Relaxed structures: Ia-3 Sc2O3(100) on I-42m Zr3GeO8(001)

1 cell of Sc2O3(100) on 4 of Zr3GeO8(001), with [010] along [100]; the film is strained by +1.8% and +1.8% in the plane and −1.6% along its normal. The learned potential PET-MAD placed the film on the substrate, for up to three pairs of terminations. DFT then relaxed up to 6 Å on each side of the interface, with the rest of the substrate held and the rest of the film rigid, and the same atoms of each slab alone.

The interface (16 Ge, 224 O, 64 Sc and 48 Zr atoms), relaxed in r2SCAN+rVV10:
352
Lattice="10.0177 0 0 0 10.0177 0 0 0 56" pbc="T T F"
O 1.334 1.342 7.064
O 6.343 1.342 7.064
O 3.663 3.671 7.063
O 8.671 3.671 7.063
O 1.334 6.351 7.064
O 6.343 6.351 7.064
O 3.663 8.68 7.063
O 8.671 8.68 7.063
Ge 2.499 2.505 7.77
Ge 7.508 2.505 7.77
Ge 2.499 7.514 7.77
Ge 7.508 7.514 7.77
Zr 5.003 0.002 8
Zr 10.012 0.002 8
Zr 5.003 5.011 8
Zr 10.012 5.011 8
O 3.58 1.425 8.731
O 8.589 1.425 8.731
O 1.418 3.585 8.732
O 6.427 3.585 8.732
O 3.58 6.434 8.731
O 8.589 6.434 8.731
O 1.418 8.594 8.732
O 6.427 8.594 8.732
O 0.961 0.966 9.666
O 5.97 0.966 9.666
O 4.038 4.044 9.665
O 9.047 4.044 9.665
O 0.961 5.975 9.666
O 5.97 5.975 9.666
O 4.038 9.053 9.665
O 9.047 9.053 9.665
Zr 2.501 0.003 10.556
Zr 7.51 0.003 10.556
Zr 5.007 2.507 10.556
Zr 10.016 2.507 10.556
Zr 2.501 5.012 10.556
Zr 7.51 5.012 10.556
Zr 5.007 7.516 10.556
Zr 10.016 7.516 10.556
O 3.478 1.532 11.486
O 8.487 1.532 11.486
O 1.53 3.48 11.485
O 6.539 3.48 11.485
O 3.478 6.541 11.486
O 8.487 6.541 11.486
O 1.53 8.489 11.485
O 6.539 8.489 11.485
O 1.069 1.069 12.249
O 6.078 1.069 12.249
O 3.94 3.94 12.249
O 8.949 3.94 12.249
O 1.069 6.078 12.249
O 6.078 6.078 12.249
O 3.94 8.949 12.249
O 8.949 8.949 12.249
Ge 0 0 13.186
Ge 5.009 0 13.186
Zr 2.504 2.504 13.186
Zr 7.513 2.504 13.186
Ge 0 5.009 13.186
Ge 5.009 5.009 13.186
Zr 2.504 7.513 13.186
Zr 7.513 7.513 13.186
O 3.94 1.069 14.123
O 8.949 1.069 14.123
O 1.069 3.94 14.123
O 6.078 3.94 14.123
O 3.94 6.078 14.123
O 8.949 6.078 14.123
O 1.069 8.949 14.123
O 6.078 8.949 14.123
O 1.519 1.519 14.847
O 6.528 1.519 14.847
O 3.49 3.49 14.847
O 8.499 3.49 14.847
O 1.519 6.528 14.847
O 6.528 6.528 14.847
O 3.49 8.499 14.847
O 8.499 8.499 14.847
Zr 2.504 0 15.799
Zr 7.513 0 15.799
Zr 0 2.504 15.799
Zr 5.009 2.504 15.799
Zr 2.504 5.009 15.799
Zr 7.513 5.009 15.799
Zr 0 7.513 15.799
Zr 5.009 7.513 15.799
O 4.023 0.986 16.751
O 9.032 0.986 16.751
O 0.986 4.023 16.751
O 5.994 4.023 16.751
O 4.023 5.994 16.751
O 9.032 5.994 16.751
O 0.986 9.032 16.751
O 5.994 9.032 16.751
O 1.435 1.435 17.476
O 6.444 1.435 17.476
O 3.573 3.573 17.476
O 8.582 3.573 17.476
O 1.435 6.444 17.476
O 6.444 6.444 17.476
O 3.573 8.582 17.476
O 8.582 8.582 17.476
Zr 0 0 18.413
Zr 5.009 0 18.413
Ge 2.504 2.504 18.413
Ge 7.513 2.504 18.413
Zr 0 5.009 18.413
Zr 5.009 5.009 18.413
Ge 2.504 7.513 18.413
Ge 7.513 7.513 18.413
O 3.573 1.435 19.35
O 8.582 1.435 19.35
O 1.435 3.573 19.35
O 6.444 3.573 19.35
O 3.573 6.444 19.35
O 8.582 6.444 19.35
O 1.435 8.582 19.35
O 6.444 8.582 19.35
O 0.986 0.986 20.075
O 5.994 0.986 20.075
O 4.023 4.023 20.075
O 9.032 4.023 20.075
O 0.986 5.994 20.075
O 5.994 5.994 20.075
O 4.023 9.032 20.075
O 9.032 9.032 20.075
Zr 2.504 0 21.026
Zr 7.513 0 21.026
Zr 0 2.504 21.026
Zr 5.009 2.504 21.026
Zr 2.504 5.009 21.026
Zr 7.513 5.009 21.026
Zr 0 7.513 21.026
Zr 5.009 7.513 21.026
O 3.491 1.516 21.969
O 8.483 1.528 21.973
O 1.507 3.491 21.977
O 6.531 3.486 21.977
O 3.501 6.521 21.98
O 8.507 6.529 21.969
O 1.531 8.486 21.971
O 6.53 8.498 21.975
O 1.067 1.065 22.699
O 3.928 3.947 22.654
O 1.09 6.062 22.7
O 6.11 6.066 22.718
O 3.956 8.933 22.689
O 8.938 8.953 22.711
O 6.079 1.094 22.774
O 8.928 3.925 22.756
Ge 10.006 0.01 23.623
Zr 2.502 2.495 23.622
Ge 0.026 4.995 23.633
Ge 5.011 4.987 23.602
Zr 2.522 7.494 23.65
Zr 7.528 7.516 23.649
Ge 4.99 10.011 23.642
Zr 7.481 2.517 23.701
O 3.904 1.052 24.543
O 8.946 1.111 24.538
O 6.029 3.882 24.541
O 8.98 6.094 24.529
O 1.053 8.932 24.528
O 1.052 3.91 24.579
O 4.022 6.098 24.562
O 6.112 8.982 24.553
O 3.498 3.528 25.162
O 1.503 1.447 25.339
O 1.563 6.489 25.311
O 3.542 8.571 25.278
O 6.613 6.547 25.373
O 8.503 8.529 25.355
O 8.49 3.504 25.471
O 6.53 1.573 25.591
Zr 0.14 7.624 26.14
Zr 2.681 0.104 26.246
Zr 9.924 2.316 26.228
Zr 4.974 7.468 26.184
Zr 5.011 2.843 26.346
Zr 2.466 4.837 26.302
Zr 7.773 5.201 26.327
Zr 7.378 9.922 26.308
O 9.053 0.774 27.245
O 3.863 1.315 27.227
O 1.145 3.53 27.204
O 6.216 4.333 27.215
O 9.221 6.254 27.165
O 3.547 6.537 27.191
O 6.009 8.839 27.205
O 1.39 8.801 27.291
O 3.729 3.922 27.618
Sc 2.449 2.688 28.905
Sc 2.571 7.545 28.932
Sc 9.953 9.789 29.135
Sc 5.045 4.635 29.187
O 1.69 0.946 29.466
O 8.498 8.537 29.598
O 6.405 3.272 29.778
O 3.293 5.971 29.81
O 3.863 8.652 29.774
O 8.974 5.561 29.904
O 1.172 3.617 29.974
O 1.14 8.341 30.108
O 6.025 5.959 30.226
O 8.983 0.983 30.338
O 3.802 3.35 30.268
Sc 7.582 4.715 30.923
Sc 9.558 7.081 30.911
Sc 4.687 7.175 31.107
Sc 7.678 9.626 31.112
Sc 2.544 9.729 31.082
Sc 0.286 2.258 31.181
Sc 5.361 2.38 31.235
Sc 2.41 4.721 31.216
O 3.813 1.102 31.961
O 8.79 3.302 32.031
O 1.154 6.149 32.009
O 6.204 8.319 31.974
O 1.131 0.65 32.327
O 6.533 1.017 32.293
O 6.08 3.763 32.432
O 3.881 5.686 32.402
O 8.913 8.74 32.362
O 8.436 6.04 32.467
O 3.482 8.425 32.465
O 1.457 3.403 32.603
Sc 5.015 9.719 33.124
Sc 9.95 4.764 33.17
Sc 2.486 1.85 33.523
Sc 7.513 2.586 33.505
Sc 2.473 6.877 33.506
Sc 7.504 7.557 33.498
Sc 10.012 9.715 33.844
Sc 4.99 4.738 33.886
O 8.479 1.042 34.532
O 3.469 3.405 34.53
O 6.511 6.044 34.532
O 1.5 8.406 34.532
O 6.091 8.771 34.65
O 3.888 0.678 34.651
O 8.906 3.757 34.653
O 1.074 5.691 34.652
O 1.178 1.112 35.024
O 6.185 3.324 35.025
O 3.795 6.124 35.024
O 8.802 8.336 35.024
Sc 4.637 2.218 35.922
Sc 9.647 2.216 35.923
Sc 2.486 4.726 35.924
Sc 7.496 4.724 35.923
Sc 0.334 7.23 35.923
Sc 5.343 7.229 35.924
Sc 2.485 9.732 35.921
Sc 7.495 9.731 35.925
O 6.187 1.113 36.824
O 1.176 3.325 36.821
O 8.805 6.124 36.822
O 3.795 8.336 36.822
O 8.898 0.676 37.195
O 3.895 3.757 37.194
O 6.083 5.69 37.194
O 1.085 8.771 37.197
O 3.468 1.042 37.314
O 8.478 3.402 37.316
O 1.502 6.045 37.315
O 6.511 8.406 37.314
Sc 9.999 4.725 37.993
Sc 4.989 9.732 37.996
Sc 7.495 1.861 38.344
Sc 2.483 2.58 38.344
Sc 7.494 6.869 38.344
Sc 2.486 7.589 38.345
Sc 4.99 4.723 38.694
Sc 10 9.733 38.695
O 1.502 1.036 39.374
O 6.509 3.397 39.375
O 3.47 6.051 39.375
O 8.478 8.414 39.372
O 6.083 0.682 39.495
O 1.082 3.762 39.492
O 8.897 5.687 39.493
O 3.897 8.765 39.495
O 8.804 1.115 39.866
O 3.793 3.327 39.867
O 6.187 6.121 39.867
O 1.176 8.333 39.868
Sc 0.334 2.22 40.766
Sc 5.342 2.221 40.766
Sc 2.486 4.722 40.768
Sc 7.494 4.723 40.764
Sc 4.638 7.225 40.766
Sc 9.646 7.227 40.765
Sc 2.487 9.733 40.765
Sc 7.495 9.735 40.766
O 3.796 1.115 41.665
O 8.804 3.327 41.665
O 1.178 6.122 41.666
O 6.184 8.333 41.663
O 1.074 0.681 42.036
O 6.094 3.762 42.039
O 3.889 5.685 42.038
O 8.904 8.766 42.036
O 6.511 1.036 42.158
O 1.502 3.397 42.156
O 8.477 6.05 42.156
O 3.469 8.411 42.158
Sc 9.978 4.738 42.839
Sc 4.994 9.722 42.813
Sc 2.458 1.842 43.175
Sc 7.497 2.585 43.173
Sc 2.46 6.915 43.17
Sc 7.502 7.582 43.191
Sc 4.973 4.761 43.545
Sc 0.049 9.677 43.519
O 8.53 1.021 44.123
O 3.873 0.669 44.248
O 6.49 6.042 44.22
O 1.546 8.418 44.215
O 1.056 5.712 44.295
O 6.121 8.78 44.313
O 3.451 3.433 44.357
O 8.839 3.779 44.393
O 1.191 1.133 44.661
O 6.15 3.365 44.724
O 3.762 6.165 44.696
O 8.834 8.293 44.685
Sc 4.589 2.063 45.429
Sc 9.701 2.128 45.522
Sc 2.324 4.841 45.503
Sc 7.617 9.727 45.517
Sc 7.381 4.711 45.599
Sc 5.228 7.345 45.584
Sc 0.456 7.415 45.779
Sc 2.446 9.748 45.831
O 6.198 1.097 46.267
O 1.011 3.44 46.332
O 3.991 8.556 46.507
O 8.832 6.201 46.709
O 8.803 0.849 46.811
O 1.003 8.901 46.789
O 3.59 1.195 46.91
O 6.065 5.839 46.885
O 1.49 5.931 46.982
O 6.679 8.503 46.999
O 8.237 3.629 47.285
Sc 0.04 4.694 47.399
Sc 5.05 9.996 47.57
Sc 7.337 6.915 47.742
Sc 7.397 1.793 47.76
O 6.227 0.805 48.923

The strained slab of Ia-3 Sc2O3(100) alone (96 O and 64 Sc atoms), relaxed in r2SCAN+rVV10:
160
Lattice="10.0177 0 0 0 10.0177 0 0 0 34.56" pbc="T T F"
O 3.763 3.62 6.697
Sc 2.575 2.64 7.851
Sc 2.648 7.54 7.882
Sc 4.933 4.449 8.054
Sc 9.951 9.757 8.22
O 1.751 0.807 8.355
O 3.301 5.946 8.623
O 8.51 8.515 8.643
O 6.405 3.224 8.708
O 3.92 8.61 8.742
O 1.189 3.584 8.826
O 8.995 5.551 8.839
O 1.167 8.253 8.937
O 5.99 5.883 9.122
O 8.984 0.983 9.295
O 3.791 3.332 9.347
Sc 7.546 4.698 9.789
Sc 9.549 7.039 9.853
Sc 4.755 7.105 10.033
Sc 2.594 9.729 10.034
Sc 0.295 2.299 10.103
Sc 2.382 4.714 10.107
Sc 7.666 9.611 10.11
Sc 5.396 2.37 10.191
O 3.834 1.068 10.901
O 1.162 6.151 10.941
O 6.223 8.287 10.924
O 8.801 3.3 10.961
O 1.146 0.643 11.239
O 6.54 0.999 11.27
O 3.872 5.666 11.311
O 8.93 8.742 11.329
O 6.112 3.764 11.374
O 8.439 6.029 11.405
O 3.492 8.405 11.411
O 1.464 3.405 11.506
Sc 9.944 4.765 12.102
Sc 5.018 9.69 12.077
Sc 7.529 2.584 12.445
Sc 2.486 6.863 12.434
Sc 7.524 7.537 12.449
Sc 2.496 1.845 12.453
Sc 4.997 4.727 12.81
Sc 0.008 9.708 12.787
O 8.488 1.032 13.469
O 3.478 3.395 13.467
O 6.52 6.035 13.469
O 1.509 8.396 13.469
O 3.897 0.669 13.588
O 8.915 3.747 13.59
O 1.083 5.681 13.589
O 6.1 8.762 13.587
O 1.187 1.103 13.961
O 6.194 3.315 13.962
O 3.804 6.115 13.961
O 8.811 8.326 13.961
Sc 4.646 2.209 14.859
Sc 9.656 2.207 14.861
Sc 2.495 4.717 14.861
Sc 7.505 4.715 14.86
Sc 0.343 7.221 14.861
Sc 5.352 7.22 14.861
Sc 2.494 9.722 14.858
Sc 7.504 9.722 14.862
O 6.196 1.103 15.761
O 1.185 3.315 15.758
O 8.814 6.114 15.759
O 3.804 8.327 15.759
O 8.907 0.666 16.132
O 3.904 3.747 16.131
O 6.092 5.68 16.131
O 1.094 8.762 16.134
O 3.477 1.032 16.251
O 8.487 3.393 16.253
O 1.511 6.036 16.252
O 6.52 8.397 16.251
Sc 10.008 4.715 16.931
Sc 4.998 9.723 16.933
Sc 7.503 1.851 17.281
Sc 2.492 2.57 17.281
Sc 7.503 6.86 17.281
Sc 2.494 7.579 17.282
Sc 4.999 4.713 17.631
Sc 10.008 9.723 17.632
O 1.511 1.026 18.311
O 6.518 3.387 18.312
O 3.479 6.041 18.312
O 8.487 8.404 18.31
O 6.092 0.672 18.432
O 1.091 3.753 18.429
O 8.906 5.677 18.43
O 3.906 8.756 18.433
O 8.813 1.106 18.803
O 3.802 3.317 18.804
O 6.196 6.112 18.804
O 1.185 8.324 18.805
Sc 0.343 2.211 19.703
Sc 5.351 2.212 19.703
Sc 2.495 4.713 19.705
Sc 7.503 4.713 19.701
Sc 4.647 7.215 19.703
Sc 9.655 7.218 19.702
Sc 2.496 9.724 19.702
Sc 7.504 9.726 19.703
O 3.805 1.105 20.602
O 8.813 3.318 20.602
O 1.187 6.112 20.603
O 6.193 8.324 20.6
O 1.083 0.671 20.973
O 6.103 3.753 20.976
O 3.898 5.675 20.975
O 8.913 8.756 20.974
O 6.52 1.027 21.095
O 1.511 3.388 21.093
O 8.486 6.041 21.094
O 3.478 8.402 21.095
Sc 9.987 4.729 21.776
Sc 5.003 9.713 21.75
Sc 2.467 1.833 22.112
Sc 7.506 2.575 22.11
Sc 2.469 6.906 22.107
Sc 7.511 7.572 22.128
Sc 4.982 4.751 22.482
Sc 0.058 9.667 22.456
O 8.539 1.011 23.06
O 3.882 0.66 23.185
O 1.065 5.702 23.232
O 6.5 6.033 23.157
O 1.555 8.409 23.152
O 6.13 8.771 23.25
O 3.46 3.423 23.294
O 8.848 3.769 23.33
O 1.2 1.124 23.598
O 3.771 6.155 23.634
O 8.843 8.284 23.623
O 6.159 3.355 23.661
Sc 4.598 2.054 24.366
Sc 2.333 4.831 24.44
Sc 9.71 2.118 24.459
Sc 7.389 4.702 24.536
Sc 5.237 7.335 24.521
Sc 7.626 9.718 24.454
Sc 0.465 7.405 24.716
Sc 2.455 9.739 24.768
O 6.207 1.087 25.205
O 1.02 3.431 25.269
O 4 8.546 25.444
O 8.841 6.192 25.646
O 8.812 0.84 25.748
O 1.012 8.892 25.726
O 3.599 1.186 25.847
O 6.074 5.829 25.822
O 1.499 5.921 25.919
O 6.688 8.494 25.936
O 8.246 3.62 26.222
Sc 0.049 4.685 26.336
Sc 5.059 9.987 26.507
Sc 7.406 1.783 26.697
Sc 7.346 6.906 26.68
O 6.236 0.796 27.86
